Relaxed surfaces of CuAl2 (I4/mcm)

Miller indices refer to the conventional cell with roughly a = 6.1 Å, c = 4.9 Å. A slab's termination, or an adsorbate's site, needn't be the most stable one. Unless it was free, the lattice is the bulk crystal's, which may come from another functional.

A (312) slab (28 Al and 14 Cu atoms), relaxed in r2SCAN:
42
Lattice="4.8737 0 0 0.1372 11.9094 0 0 0 24.5596" pbc="T T F"
Cu 0.895 11.062 7.229
Al 1.27 8.738 7.577
Al 3.324 10.628 7.712
Al 1.876 1.158 8.19
Al 4.661 3.234 8.397
Cu 4.346 0.753 8.539
Cu 2.055 6.66 8.549
Al 2.165 4.283 8.964
Al 4.469 6.075 9.005
Al 3.247 8.616 9.542
Al 0.82 10.648 9.663
Cu 0.783 8.129 10.043
Cu 3.129 2.197 10.076
Al 3.214 11.628 10.547
Al 0.675 1.64 10.676
Al 4.352 4.246 11.041
Al 2.002 6.161 11.049
Cu 1.914 3.68 11.511
Cu 4.427 9.59 11.551
Al 4.37 7.094 11.973
Al 2.003 9.093 12.06
Al 0.777 11.621 12.5
Al 3.146 1.711 12.587
Cu 0.728 5.124 13.049
Cu 3.227 11.123 13.008
Al 0.641 2.644 13.511
Al 3.165 4.558 13.518
Al 1.968 7.164 13.884
Al 4.44 9.086 14.013
Cu 1.86 0.675 14.517
Cu 4.387 6.608 14.484
Al 1.96 10.065 14.896
Al 4.27 0.189 15.018
Al 3.047 2.73 15.555
Al 0.478 4.521 15.595
Cu 0.588 2.145 16.01
Cu 3.171 8.052 16.02
Al 2.856 5.57 16.162
Al 0.767 7.647 16.369
Al 4.33 10.086 16.848
Al 1.373 0.067 16.983
Cu 1.885 9.652 17.33

A (321) slab (28 Al and 14 Cu atoms), relaxed in r2SCAN:
42
Lattice="4.8737 0 0 -1.0469 11.2786 0 0 0 24.6414" pbc="T T F"
Al 2.071 10.969 7.313
Cu 2.172 6.505 7.362
Al 3.342 8.623 7.488
Al -0.279 6.184 7.916
Cu 0.914 8.514 7.991
Al 4.475 3.22 8.339
Al 2.025 4.403 8.512
Cu -0.356 10.457 8.641
Al 1.802 1.477 8.772
Cu 4.267 0.986 9.525
Al 2.047 7.042 9.769
Al 2.015 10.041 9.761
Al -0.418 8.286 10.182
Cu 3.081 2.922 10.381
Al 4.342 5.149 10.447
Al 0.652 2.619 11.095
Cu 1.9 4.865 11.077
Al -0.39 10.878 11.292
Al 3.034 0.802 11.783
Cu 0.72 6.77 11.935
Al 1.983 8.965 12.119
Al 3.166 6.53 12.523
Cu -0.446 8.725 12.707
Al 3.161 3.414 12.858
Al 0.664 4.617 13.35
Al 0.669 1.597 13.547
Cu 3.248 10.63 13.564
Al 0.806 10.345 14.194
Cu 3.115 1.294 14.261
Al 0.693 7.208 14.46
Al 3.133 5.454 14.88
Al 3.101 8.453 14.873
Cu 1.928 3.23 15.117
Al 4.393 2.739 15.87
Cu 0.63 5.038 16.001
Al 3.123 11.092 16.13
Al 1.72 0.996 16.302
Cu -0.639 6.981 16.651
Al 0.553 9.311 16.726
Al 1.806 6.871 17.153
Al 3.078 4.526 17.329
Cu 2.976 8.99 17.279

A (201) slab (36 Al and 18 Cu atoms), relaxed in r2SCAN:
54
Lattice="5.997 0 0 0 11.3271 0 0 0 24.6647" pbc="T T F"
Al 1.028 5.42 7.287
Al 1.971 11.084 7.287
Cu 5.977 1.188 7.365
Cu 3.019 6.852 7.365
Al 1.741 2.769 7.543
Al 1.257 8.432 7.543
Al 5.04 3.226 8.342
Al 3.956 8.89 8.342
Cu 3.024 4.674 8.492
Cu 5.972 10.337 8.492
Al 4.018 0.536 8.713
Al 4.977 6.2 8.713
Al 0.94 1.078 9.7
Al 2.058 6.741 9.7
Cu 2.994 2.624 9.774
Cu 0.004 8.287 9.774
Al 0.986 4.162 9.998
Al 2.013 9.825 9.998
Al 3.967 4.699 10.884
Al 5.028 10.362 10.884
Cu 3.014 0.582 11.068
Cu 5.981 6.246 11.068
Al 5.021 2.098 11.253
Al 3.974 7.761 11.253
Al 2.045 2.663 12.163
Al 0.953 8.326 12.163
Cu 0.015 4.194 12.332
Cu 2.984 9.858 12.332
Al 0.953 0.062 12.501
Al 2.045 5.725 12.501
Al 3.974 0.627 13.412
Al 5.021 6.29 13.412
Cu 5.981 2.143 13.596
Cu 3.014 7.806 13.596
Al 3.967 3.689 13.78
Al 5.028 9.353 13.78
Al 0.986 4.227 14.666
Al 2.013 9.89 14.666
Cu 0.004 0.101 14.89
Cu 2.994 5.764 14.89
Al 2.058 1.647 14.965
Al 0.94 7.31 14.965
Al 4.977 2.188 15.952
Al 4.018 7.852 15.952
Cu 3.024 3.714 16.172
Cu 5.972 9.378 16.172
Al 5.04 5.162 16.322
Al 3.956 10.826 16.322
Al 1.741 5.62 17.121
Al 1.257 11.283 17.121
Cu 3.019 1.537 17.3
Cu 5.977 7.2 17.3
Al 1.028 2.968 17.378
Al 1.971 8.631 17.378

A (411) slab (32 Al and 16 Cu atoms), relaxed in r2SCAN:
48
Lattice="7.6843 0 0 2.166 8.0766 0 0 0 25.2158" pbc="T T F"
Al 0.712 1.298 7.465
Al 3.509 1.633 7.524
Cu 7.367 3.516 7.547
Cu 5.966 1.63 8.043
Al 5.043 3.968 8.19
Al 2 3.702 8.33
Al 2.953 6.165 8.605
Al 7.635 5.638 8.679
Cu 6.707 7.917 8.827
Cu 5.261 6.097 9.495
Al 2.177 0.337 9.564
Al 9.025 7.965 9.724
Al 7.515 2.595 9.896
Al 4.591 1.961 10.213
Cu 3.724 4.363 10.257
Cu 2.204 2.602 10.798
Al 1.384 5.018 10.939
Al 6.063 4.406 11.21
Al 6.74 7.154 11.246
Al 3.723 6.528 11.527
Cu 0.723 0.856 11.554
Cu 9.067 7.216 12.245
Al 6.111 1.552 12.364
Al 3.087 0.939 12.546
Al 3.759 3.656 12.67
Al 8.42 3.043 12.852
Cu 7.629 5.456 12.971
Cu 6.124 3.739 13.662
Al 5.289 6.143 13.689
Al 0.784 0.189 14.006
Al 2.273 5.517 13.97
Al 7.628 7.654 14.277
Cu 4.642 1.993 14.418
Cu 3.122 0.232 14.959
Al 2.255 2.634 15.002
Al 7.016 2 15.32
Al 7.672 4.706 15.492
Al 4.669 4.258 15.651
Cu 3.752 6.575 15.721
Cu 2.305 4.755 16.388
Al 9.062 7.034 16.537
Al 6.06 6.507 16.61
Al 4.846 0.892 16.885
Al 1.803 0.627 17.025
Cu 0.881 2.965 17.173
Cu 7.163 1.078 17.669
Al 3.337 2.962 17.692
Al 6.134 3.297 17.751
